TaCd12 (Im-3)

TaCd12 was derived from VAl12 (Im-3; itself a constructed crystal) by replacing Al by Cd, then replacing V by Ta.

We optimised the atoms and lattice with plane-wave r2SCAN in VASP, keeping the symmetry. For comparison we relaxed it with PBEsol (GPAW) and the machine-learned potential MACE-MPA-0.

Computing times, on virtual CPUs of a shared Intel Xeon server
Method | k-points | One run
r2SCAN (VASP) | 6×6×6 | not given
PBEsol (GPAW) | 6×6×6 | 2.3 min on 4 CPUs
OFR2 (VASP) | 6×6×6 | not given
MACE-MPA-0 | n/a | under 1 s on 1 CPU
One run is the wall time to compute the 13-atom cell from scratch, at fixed geometry with those k-points, plus any analysis of its bands, orbitals and charges, which differs between methods.

The density of states is a broadened average over interpolated bands, and can be 20% or more from the value at the Fermi level itself.

{"space_group": "Im-3 (No. 204)", "abc_angstrom": [8.306, 8.306, 8.306], "angles": [90, 90, 90], "sites": [["Cd", "24g", 0, 0.3138, 0.1801], ["Ta", "2a", 0, 0, 0]]}

Method | Formation energy (eV/atom) | Volume per atom (Å³) | Bulk modulus (GPa) | Density of states within 0.4 eV of E_F (states/eV per atom)
r2SCAN | 0.144 | 22.04 | n/a | 0.38
PBEsol | 0.142 | 21.01 | n/a | 0.42
MACE-MPA-0 | 0.135 | 22.83 | 52 | n/a

It has no band gap in r2SCAN, and the states at the Fermi level are mainly Ta d and Cd p.

At 0 K, MACE-MPA-0 finds no imaginary vibration at the zone centre. In r2SCAN it is unstable against its elements.